Relaxed surfaces of KSn8Ta6Ti2Sr4Ru16 (I4/mmm)

Miller indices refer to the conventional cell with roughly a = 4.4 Å, c = 75.7 Å. A slab's termination, or an adsorbate's site, needn't be the most stable one. Unless it was free, the lattice is the bulk crystal's, which may come from another functional.

A (001) slab (1 K, 16 Ru, 8 Sn, 4 Sr, 6 Ta and 2 Ti atoms), relaxed in r2SCAN+rVV10 with the first 28 atoms held:
37
Lattice="4.444 0 0 0 4.444 0 0 0 50.1731" pbc="T T F"
Ru 2.222 0 13.475
Ru 0 2.222 13.475
Ta 0 0 14.898
Sn 2.222 2.222 14.924
Ru 2.222 0 16.617
Ru 0 2.222 16.617
Ti 0 0 18.12
Ta 2.222 2.222 18.116
Ru 2.222 0 19.601
Ru 0 2.222 19.601
Ta 0 0 21.347
Sn 2.222 2.222 21.304
Ru 2.222 0 22.742
Ru 0 2.222 22.742
Sn 0 0 24.419
Sr 2.222 2.222 25.255
Sr 0 0 28.171
Sn 2.222 2.222 29.008
Ru 2.222 0 30.685
Ru 0 2.222 30.685
Sn 0 0 32.123
Ta 2.222 2.222 32.08
Ru 2.222 0 33.826
Ru 0 2.222 33.826
Ta 0 0 35.31
Ti 2.222 2.222 35.307
Ru 2.222 0 36.81
Ru 0 2.222 36.81
K 0 0 7.82
Sr 2.222 2.222 11.016
Sn 0 0 11.823
Sn 0 0 38.504
Ta 2.222 2.222 38.538
Ru 2.222 0 39.949
Ru 0 2.222 39.949
Sn 2.222 2.222 41.611
Sr 0 0 42.455

A (101) slab (3 K, 48 Ru, 24 Sn, 12 Sr, 18 Ta and 6 Ti atoms), relaxed in r2SCAN+rVV10:
111
Lattice="4.444 0 0 -2.222 37.9321 0 0 0 28.488" pbc="T T F"
Sr 2.222 4.178 7.028
Sn 2.222 7.534 7.456
Ru 0 6.109 7.769
Sn 2.222 13.478 7.95
Ta 2.222 10.465 8.104
Sr 2.222 16.973 8.132
Ru 0 8.975 8.155
Ru 0 11.922 8.393
Ru 0 14.823 8.496
Sn 2.222 21.541 8.46
Ru 0 22.893 9.06
Ta 2.222 24.321 9.194
K 2.222 37.207 9.217
Ru 0 25.869 9.445
Ti 2.222 27.362 9.372
Sn 2.222 33.256 9.447
Sn 0 4.079 9.566
Ru 0 28.822 9.697
Ta 2.222 30.388 9.711
Ru 2.222 5.711 9.782
Ru 0 31.817 9.803
Ta 0 7.112 9.992
Ru 2.222 8.797 10.145
Ti 0 10.28 10.252
Ru 2.222 11.748 10.388
Ta 0 13.451 10.511
Ru 2.222 14.839 10.536
Sn 0 16.527 10.602
Sr 0 20.193 10.751
Ru 2.222 22.619 11.166
Sn 0 24.013 11.419
Ru 2.222 25.692 11.549
Ta 0 27.174 11.617
Sr 2.222 3.009 11.798
Ru 2.222 28.651 11.8
Ru 2.222 31.745 11.941
Sr 0 34.111 11.939
Sn 0 30.326 11.953
Ru 0 5.406 12.077
Sn 2.222 6.879 12.168
Ru 0 8.584 12.364
Ta 2.222 10.09 12.436
Ru 0 11.583 12.616
Sn 2.222 13.292 12.702
Ru 0 14.746 12.85
Sr 2.222 17.126 12.986
Sn 2.222 20.707 13.22
Ru 0 22.354 13.44
Ta 2.222 23.771 13.58
Ru 0 25.489 13.737
Ti 2.222 26.988 13.852
Ru 0 28.487 13.992
Ta 2.222 30.208 14.121
Sn 0 3.583 14.202
Ru 0 31.643 14.223
K 2.222 37.411 14.244
Ru 2.222 5.248 14.265
Sn 2.222 33.308 14.286
Ta 0 6.683 14.367
Ru 2.222 8.404 14.496
Ti 0 9.903 14.636
Ru 2.222 11.401 14.751
Ta 0 13.12 14.908
Ru 2.222 14.537 15.048
Sn 0 16.184 15.268
Sr 0 19.765 15.502
Ru 2.222 22.145 15.638
Sn 0 23.599 15.786
Ru 2.222 25.308 15.872
Ta 0 26.801 16.052
Ru 2.222 28.307 16.124
Sn 0 30.012 16.32
Ru 2.222 31.484 16.411
Sr 2.222 2.78 16.549
Ru 0 5.145 16.547
Sn 2.222 6.565 16.536
Ru 0 8.24 16.688
Sr 0 33.882 16.69
Ta 2.222 9.716 16.871
Ru 0 11.199 16.939
Sn 2.222 12.877 17.069
Ru 0 14.272 17.322
Sr 2.222 16.698 17.737
Sn 2.222 20.364 17.886
Ru 0 22.052 17.952
Ta 2.222 23.44 17.977
Ru 0 25.142 18.1
Ti 2.222 26.611 18.237
Ru 0 28.094 18.343
Ta 2.222 29.778 18.496
Ru 2.222 5.073 18.685
Ru 0 31.18 18.706
Ta 0 6.503 18.777
Ru 2.222 8.069 18.791
Sn 2.222 32.811 18.922
Sn 0 3.635 19.041
Ru 2.222 11.022 19.043
Ti 0 9.529 19.116
Ta 0 12.57 19.294
K 2.222 37.615 19.271
Ru 2.222 13.998 19.428
Sn 0 15.35 20.028
Ru 2.222 22.068 19.992
Ru 2.222 24.969 20.095
Ru 2.222 27.916 20.333
Sr 0 19.918 20.356
Ta 0 26.426 20.384
Sn 0 23.413 20.538
Ru 2.222 30.782 20.719
Sn 0 29.357 21.032
Sr 0 32.713 21.46

A (100) slab (5 K, 80 Ru, 40 Sn, 20 Sr, 30 Ta and 10 Ti atoms), relaxed in r2SCAN+rVV10 with the first 37 atoms held:
185
Lattice="4.444 0 0 0 75.7339 0 0 0 24.4481" pbc="T T F"
K 0 0 12.224
Sn 0 4.041 12.224
Ru 2.222 5.695 12.224
Ta 0 7.118 12.224
Ru 2.222 8.837 12.224
Ti 0 10.34 12.224
Ru 2.222 11.821 12.224
Ta 0 13.567 12.224
Ru 2.222 14.962 12.224
Sn 0 16.639 12.224
Sr 0 20.391 12.224
Ru 2.222 22.905 12.224
Sn 0 24.343 12.224
Ru 2.222 26.046 12.224
Ta 0 27.53 12.224
Ru 2.222 29.03 12.224
Sn 0 30.723 12.224
Ru 2.222 32.172 12.224
Sr 0 34.613 12.224
Sr 0 41.121 12.224
Ru 2.222 43.562 12.224
Sn 0 45.011 12.224
Ru 2.222 46.704 12.224
Ta 0 48.203 12.224
Ru 2.222 49.688 12.224
Sn 0 51.391 12.224
Ru 2.222 52.829 12.224
Sr 0 55.342 12.224
Sn 0 59.095 12.224
Ru 2.222 60.772 12.224
Ta 0 62.167 12.224
Ru 2.222 63.913 12.224
Ti 0 65.394 12.224
Ru 2.222 66.897 12.224
Ta 0 68.616 12.224
Ru 2.222 70.039 12.224
Sn 0 71.693 12.224
K 0 0 7.146
Sr 0 33.881 7.312
Sr 0 41.853 7.312
Sn 0 4.435 7.374
Sn 0 16.245 7.373
Sr 0 21.004 7.405
Sr 0 54.73 7.405
Sn 0 59.489 7.373
Sn 0 71.299 7.374
Sn 0 24.499 7.48
Sn 0 30.495 7.466
Sn 0 45.239 7.466
Sn 0 51.234 7.48
Ti 0 10.342 7.727
Ti 0 65.392 7.727
Ru 2.222 5.841 7.818
Ta 0 7.28 7.833
Ta 0 13.405 7.832
Ru 2.222 14.846 7.826
Ru 2.222 60.888 7.826
Ta 0 62.329 7.832
Ta 0 68.454 7.833
Ru 2.222 69.893 7.818
Ru 2.222 8.85 7.929
Ru 2.222 11.833 7.928
Ru 2.222 23.106 7.92
Ta 0 27.507 7.858
Ru 2.222 31.897 7.907
Ru 2.222 43.837 7.907
Ta 0 48.227 7.858
Ru 2.222 52.628 7.92
Ru 2.222 63.901 7.928
Ru 2.222 66.884 7.929
Ru 2.222 26.029 8.017
Ru 2.222 28.993 8.018
Ru 2.222 46.741 8.018
Ru 2.222 49.705 8.017
K 2.222 37.867 9.574
Sr 2.222 3.366 9.804
Sr 2.222 17.405 9.788
Sr 2.222 58.328 9.788
Sr 2.222 72.368 9.804
Sn 2.222 21.249 9.905
Ru 0 32.102 9.946
Sn 2.222 33.764 9.884
Sn 2.222 41.969 9.884
Ru 0 43.632 9.946
Sn 2.222 54.485 9.905
Ru 0 5.747 9.963
Ru 0 8.852 10.034
Ta 2.222 10.338 9.973
Ru 0 11.822 10.035
Ru 0 14.93 9.963
Ru 0 22.949 9.957
Ta 2.222 24.346 10.018
Ru 0 26.046 10.02
Ti 2.222 27.519 10.015
Ru 0 29.003 10.019
Ta 2.222 30.685 10.021
Ta 2.222 45.049 10.021
Ru 0 46.731 10.019
Ti 2.222 48.215 10.015
Ru 0 49.688 10.02
Ta 2.222 51.388 10.018
Ru 0 52.785 9.957
Ru 0 60.804 9.963
Ru 0 63.912 10.035
Ta 2.222 65.396 9.973
Ru 0 66.881 10.034
Ru 0 69.987 9.963
Sn 2.222 7.17 10.057
Sn 2.222 13.505 10.056
Sn 2.222 62.229 10.056
Sn 2.222 68.564 10.057
Sn 2.222 7.17 14.392
Ru 0 8.852 14.414
Ru 0 11.822 14.413
Sn 2.222 13.505 14.392
Ta 2.222 24.346 14.43
Ru 0 26.046 14.428
Ti 2.222 27.519 14.433
Ru 0 29.003 14.429
Ta 2.222 30.685 14.427
Ta 2.222 45.049 14.427
Ru 0 46.731 14.429
Ti 2.222 48.215 14.433
Ru 0 49.688 14.428
Ta 2.222 51.388 14.43
Sn 2.222 62.229 14.392
Ru 0 63.912 14.413
Ru 0 66.881 14.414
Sn 2.222 68.564 14.392
Ru 0 5.747 14.485
Ta 2.222 10.338 14.475
Ru 0 14.93 14.485
Sn 2.222 21.249 14.543
Ru 0 22.949 14.491
Ru 0 32.102 14.502
Ru 0 43.632 14.502
Ru 0 52.785 14.491
Sn 2.222 54.485 14.543
Ru 0 60.804 14.485
Ta 2.222 65.396 14.475
Ru 0 69.987 14.485
Sr 2.222 3.366 14.645
Sn 2.222 33.764 14.564
Sn 2.222 41.969 14.564
Sr 2.222 72.368 14.645
Sr 2.222 17.405 14.66
Sr 2.222 58.328 14.66
K 2.222 37.867 14.874
Ru 2.222 26.029 16.431
Ru 2.222 28.993 16.43
Ru 2.222 46.741 16.43
Ru 2.222 49.705 16.431
Ru 2.222 8.85 16.519
Ru 2.222 11.833 16.52
Ru 2.222 23.106 16.528
Ru 2.222 31.897 16.541
Ru 2.222 43.837 16.541
Ru 2.222 52.628 16.528
Ru 2.222 63.901 16.52
Ru 2.222 66.884 16.519
Ru 2.222 5.841 16.63
Ta 0 7.28 16.615
Ta 0 13.405 16.617
Ru 2.222 14.846 16.622
Ta 0 27.507 16.591
Ta 0 48.227 16.591
Ru 2.222 60.888 16.622
Ta 0 62.329 16.617
Ta 0 68.454 16.615
Ru 2.222 69.893 16.63
Ti 0 10.342 16.721
Ti 0 65.392 16.721
Sr 0 21.004 17.043
Sn 0 24.499 16.969
Sn 0 30.495 16.982
Sn 0 45.239 16.982
Sn 0 51.234 16.969
Sr 0 54.73 17.043
Sn 0 4.435 17.074
Sn 0 16.245 17.075
Sr 0 33.881 17.136
Sr 0 41.853 17.136
Sn 0 59.489 17.075
Sn 0 71.299 17.074
K 0 0 17.302

A (102) slab (5 K, 80 Ru, 40 Sn, 20 Sr, 30 Ta and 10 Ti atoms), relaxed in r2SCAN+rVV10 with the first 75 atoms held:
185
Lattice="4.444 0 0 0 76.2537 0 0 0 28.0427" pbc="T T F"
K 0 75.218 11.814
Sr 2.222 57.602 11.984
Sn 2.222 20.306 12.082
Sr 0 40.323 12.194
Sn 0 2.978 12.286
Ru 0 21.972 12.277
Ru 0 60.099 12.277
Ta 2.222 23.358 12.44
Sn 2.222 61.527 12.445
Ru 2.222 4.62 12.478
Ru 2.222 42.747 12.478
Ta 0 6.033 12.644
Ru 0 25.092 12.644
Sn 0 44.186 12.647
Ru 0 63.219 12.644
Ru 2.222 7.741 12.845
Ti 2.222 26.563 12.816
Ru 2.222 45.868 12.845
Ta 2.222 64.693 12.817
Ti 0 9.233 13.02
Ru 0 28.055 12.991
Ta 0 47.357 13.019
Ru 0 66.182 12.991
Ru 2.222 10.704 13.192
Ta 2.222 29.763 13.192
Ru 2.222 48.831 13.192
Sn 2.222 67.864 13.189
Ta 0 12.438 13.396
Ru 0 31.176 13.358
Sn 0 50.523 13.391
Ru 0 69.302 13.358
Ru 2.222 13.824 13.558
Sn 2.222 32.818 13.55
Ru 2.222 51.951 13.558
Sr 2.222 71.727 13.642
Sn 0 15.49 13.754
Sr 0 54.447 13.851
K 2.222 36.832 14.021
Sr 0 19.217 14.191
Sn 0 58.174 14.289
Sr 2.222 1.937 14.401
Ru 2.222 21.713 14.484
Sn 2.222 40.846 14.492
Ru 2.222 59.84 14.484
Ta 0 61.225 14.647
Ru 0 4.361 14.685
Sn 0 23.141 14.652
Ru 0 42.488 14.685
Sn 2.222 5.8 14.854
Ru 2.222 24.833 14.85
Ta 2.222 43.901 14.851
Ru 2.222 62.96 14.85
Ta 0 26.307 15.023
Ti 0 64.43 15.023
Ru 0 7.482 15.051
Ru 0 45.609 15.051
Ta 2.222 8.971 15.226
Ru 2.222 27.796 15.198
Ti 2.222 47.101 15.227
Ru 2.222 65.923 15.198
Ru 0 10.445 15.399
Sn 0 29.478 15.396
Ru 0 48.572 15.399
Ta 0 67.63 15.399
Sn 2.222 12.137 15.598
Ru 2.222 30.917 15.564
Ta 2.222 50.306 15.603
Ru 2.222 69.043 15.564
Ru 0 13.565 15.765
Sr 0 33.341 15.849
Ru 0 51.692 15.765
Sn 0 70.686 15.757
Sn 2.222 53.358 15.961
Sr 2.222 16.061 16.058
K 0 74.7 16.228
Sn 0 4.083 7.424
Sr 0 41.666 7.373
Sn 0 44.989 7.944
Ru 2.222 5.356 8.096
Ru 2.222 43.547 8.215
Ta 0 6.785 8.312
Ru 2.222 8.304 8.584
Ti 0 9.813 8.558
Ru 2.222 46.408 8.672
Ta 0 47.901 8.688
Sn 0 50.932 8.665
Ru 2.222 11.253 8.933
Sn 0 15.708 8.909
Ta 0 12.832 9.014
Ru 2.222 49.348 9.016
Sr 0 54.428 9.02
Ru 2.222 14.258 9.189
K 2.222 37.776 9.215
Ru 2.222 52.264 9.264
Sr 0 20.309 9.553
Sn 0 59.051 9.609
Sr 2.222 2.724 9.743
Sn 0 23.825 9.987
Sn 2.222 41.464 9.962
Ru 2.222 60.413 10.131
Ru 0 4.969 10.233
Ru 0 43.099 10.215
Ru 2.222 22.366 10.252
Ta 0 61.87 10.299
Sn 2.222 6.361 10.497
Ta 2.222 44.495 10.463
Ru 2.222 63.454 10.576
Ti 0 64.962 10.566
Ru 0 8.035 10.685
Ru 2.222 25.314 10.663
Ta 0 26.811 10.679
Sn 0 29.868 10.694
Ru 0 46.16 10.658
Ta 2.222 9.518 10.79
Ti 2.222 47.633 10.834
Ru 2.222 66.427 10.928
Ru 0 10.979 11.023
Ru 2.222 28.274 11.01
Sr 0 33.35 11.032
Ru 0 49.093 11.006
Ta 0 68.032 11.025
Sn 0 70.94 11.015
Sn 2.222 12.646 11.236
Ta 2.222 50.78 11.198
Ru 2.222 69.493 11.198
Ru 0 14.065 11.315
Ru 2.222 31.232 11.295
Ru 0 52.172 11.301
Sr 2.222 16.544 11.441
Sn 2.222 53.868 11.457
Sn 2.222 19.796 16.586
Sr 2.222 57.119 16.602
Ru 0 21.491 16.742
Ru 2.222 42.431 16.747
Ru 0 59.599 16.727
Ru 2.222 4.171 16.844
Ta 2.222 22.884 16.845
Sn 2.222 61.018 16.807
Sn 0 2.724 17.028
Ta 0 5.632 17.018
Ru 0 24.571 17.037
Sr 0 40.313 17.011
Ru 2.222 45.39 17.033
Ru 0 62.685 17.019
Ru 2.222 7.236 17.114
Ti 2.222 26.031 17.209
Sn 0 43.795 17.349
Ta 2.222 64.145 17.253
Ru 0 27.504 17.385
Ta 0 46.853 17.364
Ru 2.222 48.349 17.379
Ru 0 65.629 17.358
Ti 0 8.702 17.477
Ru 2.222 10.21 17.467
Sn 2.222 67.303 17.546
Ta 2.222 29.169 17.58
Ta 0 11.793 17.744
Ru 0 30.565 17.828
Ru 2.222 51.297 17.791
Ru 0 68.694 17.81
Ru 2.222 13.251 17.912
Sn 2.222 32.2 18.081
Sn 0 49.838 18.056
Sr 2.222 70.94 18.3
Sn 0 14.613 18.434
Sr 0 53.355 18.49
Ru 2.222 21.4 18.778
K 2.222 35.888 18.828
Ru 2.222 59.406 18.854
Sr 0 19.236 19.023
Ru 2.222 24.315 19.027
Ta 0 60.831 19.029
Sn 0 57.956 19.134
Ru 2.222 62.411 19.11
Sn 0 22.732 19.378
Ta 0 25.763 19.354
Ru 2.222 27.256 19.371
Ti 0 63.851 19.484
Ru 2.222 65.36 19.458
Ta 0 66.879 19.73
Ru 2.222 30.117 19.827
Ru 2.222 68.307 19.947
Sn 0 28.675 20.098
Sn 0 69.581 20.619
Sr 0 31.998 20.67

A (103) slab (3 K, 48 Ru, 24 Sn, 12 Sr, 18 Ta and 6 Ti atoms), relaxed in r2SCAN+rVV10 with the first 65 atoms held:
111
Lattice="4.444 0 0 -2.222 38.4492 0 0 0 31.6657" pbc="T T F"
Ru 2.222 28.59 12.112
Sn 0 3.21 12.157
Sr 2.222 16.826 12.298
Ru 2.222 4.838 12.443
Sn 0 30.258 12.406
Ta 0 6.24 12.69
Ru 2.222 31.685 12.657
Sn 2.222 20.521 12.948
Ru 2.222 7.933 12.988
Sr 0 34.089 13.08
Ti 0 9.413 13.249
Ru 0 22.173 13.239
Ru 2.222 10.871 13.506
Ta 2.222 23.547 13.481
Ta 0 12.591 13.808
Ru 0 25.267 13.783
Ti 2.222 26.725 14.04
Ru 2.222 13.965 14.05
Sr 2.222 2.049 14.209
Sn 0 15.617 14.341
Ru 0 28.205 14.301
Ru 0 4.453 14.632
Ta 2.222 29.898 14.599
Ru 0 31.299 14.845
Sn 2.222 5.88 14.883
Sr 0 19.312 14.991
Sn 2.222 32.928 15.132
Ru 0 7.548 15.177
Ta 2.222 9.024 15.437
Ru 2.222 21.788 15.427
Ru 0 10.486 15.694
Sn 0 23.204 15.677
K 2.222 36.908 15.833
Sn 2.222 12.163 15.989
Ru 2.222 24.881 15.972
Ru 0 13.579 16.238
Ta 0 26.343 16.229
Sn 0 2.439 16.533
Ru 2.222 27.82 16.489
Sr 2.222 16.055 16.674
Ru 2.222 4.068 16.82
Sn 0 29.487 16.783
Ru 2.222 30.914 17.034
Ta 0 5.469 17.067
Sn 2.222 19.751 17.325
Ru 2.222 7.162 17.365
Sr 0 33.318 17.457
Ti 0 8.642 17.625
Ru 0 21.403 17.616
Ru 2.222 10.101 17.882
Ta 2.222 22.776 17.857
Ta 0 11.82 18.185
Ru 0 24.496 18.16
Ru 2.222 13.194 18.427
Ti 2.222 25.955 18.417
Sr 2.222 1.278 18.585
Sn 0 14.846 18.718
Ru 0 27.435 18.677
Ru 0 3.683 19.009
Ta 2.222 29.128 18.976
Ru 0 30.529 19.222
Sn 2.222 5.109 19.26
Sr 0 18.542 19.368
Sn 2.222 32.158 19.509
Ru 0 6.777 19.553
Sn 0 4.619 7.363
Ru 2.222 5.853 8.106
Ta 0 7.264 8.41
Ru 2.222 8.762 8.768
Ti 0 10.278 8.83
Ru 2.222 11.692 9.288
Ta 0 13.278 9.463
Sr 2.222 3.134 9.599
Sn 0 16.166 9.621
Ru 2.222 14.69 9.76
Ru 0 5.327 10.215
Sr 0 20.666 10.438
Sn 2.222 6.699 10.566
Ru 0 8.36 10.853
Ta 2.222 9.839 11.036
Sn 0 24.178 11.056
Ru 2.222 22.701 11.242
K 2.222 37.892 11.322
Ru 0 11.281 11.357
Sn 2.222 12.929 11.67
Ru 0 14.348 11.838
Ru 2.222 25.625 11.824
Ta 0 27.124 11.891
Ta 2.222 8.244 19.774
Ru 0 9.742 19.842
Ru 2.222 21.02 19.828
Sn 0 22.439 19.996
Ru 2.222 24.086 20.308
K 2.222 35.925 20.344
Ru 0 12.666 20.423
Sn 2.222 11.19 20.61
Ta 0 25.528 20.63
Ru 2.222 27.007 20.812
Sn 0 28.669 21.1
Sr 2.222 14.701 21.228
Ru 2.222 30.04 21.451
Ru 0 20.677 21.906
Sn 2.222 19.202 22.044
Sr 0 32.234 22.067
Ta 2.222 22.09 22.203
Ru 0 23.675 22.378
Ti 2.222 25.089 22.836
Ru 0 26.606 22.897
Ta 2.222 28.103 23.256
Ru 0 29.515 23.56
Sn 2.222 30.749 24.303

A (103) slab (5 K, 80 Ru, 40 Sn, 20 Sr, 30 Ta and 10 Ti atoms), relaxed in r2SCAN+rVV10 with the first 65 atoms held:
185
Lattice="4.444 0 0 -2.222 38.4492 0 0 0 40.4192" pbc="T T F"
Sn 0 2.439 16.533
Ru 2.222 27.82 16.489
Sr 2.222 16.055 16.674
Ru 2.222 4.068 16.82
Sn 0 29.487 16.783
Ru 2.222 30.914 17.034
Ta 0 5.469 17.067
Sn 2.222 19.751 17.325
Ru 2.222 7.162 17.365
Sr 0 33.318 17.457
Ti 0 8.642 17.625
Ru 0 21.403 17.616
Ru 2.222 10.101 17.882
Ta 2.222 22.776 17.857
Ta 0 11.82 18.185
Ru 0 24.496 18.16
Ru 2.222 13.194 18.427
Ti 2.222 25.955 18.417
Sr 2.222 1.278 18.585
Sn 0 14.846 18.718
Ru 0 27.435 18.677
Ru 0 3.683 19.009
Ta 2.222 29.128 18.976
Ru 0 30.529 19.222
Sn 2.222 5.109 19.26
Sr 0 18.542 19.368
Sn 2.222 32.158 19.509
Ru 0 6.777 19.553
Ta 2.222 8.254 19.813
Ru 2.222 21.017 19.804
Ru 0 9.716 20.071
Sn 0 22.433 20.053
K 2.222 36.138 20.21
Ru 2.222 24.111 20.349
Sn 2.222 11.393 20.366
Ru 0 12.809 20.615
Ta 0 25.573 20.606
Sn 0 1.669 20.91
Ru 2.222 27.049 20.866
Sr 2.222 15.285 21.051
Ru 2.222 3.297 21.197
Sn 0 28.717 21.159
Ta 0 4.699 21.444
Ru 2.222 30.144 21.411
Ru 2.222 6.392 21.742
Sn 2.222 18.98 21.702
Sr 0 32.548 21.834
Ti 0 7.872 22.002
Ru 0 20.632 21.992
Ta 2.222 22.006 22.234
Ru 2.222 9.33 22.259
Ru 0 23.726 22.537
Ta 0 11.05 22.562
Ru 2.222 12.424 22.804
Ti 2.222 25.184 22.794
Sr 2.222 0.508 22.962
Sn 0 14.076 23.094
Ru 0 26.664 23.054
Ru 0 2.912 23.385
Ta 2.222 28.357 23.352
Sn 2.222 4.339 23.636
Ru 0 29.758 23.599
Sr 0 17.771 23.745
Ru 0 6.007 23.93
Sn 2.222 31.387 23.886
Sn 0 4.721 7.318
Ru 2.222 5.943 8.09
Ta 0 7.348 8.402
Ru 2.222 8.829 8.801
Ti 0 10.323 8.86
Ru 2.222 11.723 9.33
Sr 2.222 3.203 9.5
Ta 0 13.287 9.471
Sn 0 16.158 9.508
Ru 2.222 14.694 9.73
Ru 0 5.419 10.183
Sr 0 20.76 10.328
Sn 2.222 6.77 10.57
Ru 0 8.414 10.892
Sn 0 24.196 11.026
Ta 2.222 9.887 11.083
Ru 2.222 22.756 11.209
K 2.222 37.888 11.181
Ru 0 11.322 11.413
Sn 2.222 12.978 11.704
Ru 0 14.383 11.82
Ru 2.222 25.597 11.838
Ta 0 27.08 11.928
Sn 0 3.283 12.002
Sr 2.222 16.867 12.067
Sn 0 30.094 12.061
Ru 2.222 28.509 12.342
Ru 2.222 4.894 12.406
Sr 0 33.509 12.507
Ta 0 6.293 12.699
Ru 2.222 31.396 12.735
Sn 2.222 20.568 12.818
Ru 2.222 7.972 13.048
Ru 0 22.231 13.18
Ti 0 9.462 13.286
Ta 2.222 23.581 13.5
Ru 2.222 10.92 13.579
Ta 0 12.64 13.843
Ru 0 25.259 13.819
Sr 2.222 2.1 14.135
Ru 2.222 14.036 14.077
Ti 2.222 26.714 14.052
Sn 0 15.696 14.291
Ru 0 28.171 14.318
Ru 0 4.461 14.589
Ta 2.222 29.843 14.596
Ru 0 31.239 14.772
Sn 2.222 5.883 14.882
Sr 0 19.349 14.934
Sn 2.222 32.89 15.018
Ru 0 7.558 15.204
Ru 2.222 21.754 15.417
K 2.222 36.724 15.444
Ta 2.222 9.04 15.458
Ru 0 10.512 15.728
Sn 0 23.188 15.669
Sn 2.222 12.196 16.004
Ru 2.222 24.856 16.033
Ru 0 13.629 16.236
Ta 0 26.342 16.223
Ta 2.222 7.485 24.196
Ru 2.222 20.197 24.183
Ru 0 8.97 24.387
Sn 0 21.63 24.415
Ru 2.222 23.315 24.692
Sn 2.222 10.638 24.75
Ru 0 12.072 25.002
Ta 0 24.786 24.962
K 2.222 35.551 24.975
Ru 2.222 26.268 25.215
Sn 0 0.937 25.401
Sr 2.222 14.478 25.485
Sn 0 27.943 25.537
Ru 2.222 2.587 25.647
Ta 0 3.984 25.823
Ru 2.222 29.366 25.831
Ru 2.222 5.655 26.102
Sn 2.222 18.13 26.128
Ru 0 19.79 26.342
Sr 0 31.726 26.284
Ti 0 7.112 26.367
Ru 2.222 8.568 26.6
Ta 2.222 21.186 26.577
Ru 0 22.907 26.84
Ta 0 10.245 26.919
Ti 2.222 24.365 27.133
Ru 2.222 11.595 27.239
Ru 0 25.854 27.371
Sn 0 13.258 27.601
Ru 0 2.43 27.685
Ta 2.222 27.533 27.72
Sr 2.222 0.318 27.912
Ru 0 28.932 28.013
Ru 0 5.317 28.077
Sn 2.222 3.733 28.358
Sr 0 16.96 28.352
Sn 2.222 30.543 28.417
Ta 2.222 6.746 28.491
Ru 0 8.229 28.581
Ru 2.222 19.443 28.599
Sn 0 20.848 28.715
Ru 2.222 22.505 29.007
Ru 0 11.07 29.21
K 2.222 34.387 29.238
Ta 0 23.939 29.336
Sn 2.222 9.63 29.393
Ru 2.222 25.412 29.527
Sn 0 27.056 29.85
Sr 2.222 13.067 30.091
Ru 2.222 28.408 30.236
Ru 0 19.133 30.689
Sn 2.222 17.669 30.911
Ta 2.222 20.539 30.948
Sr 0 30.624 30.919
Ru 0 22.104 31.089
Ti 2.222 23.503 31.559
Ru 0 24.998 31.618
Ta 2.222 26.479 32.017
Ru 0 27.883 32.33
Sn 2.222 29.106 33.101
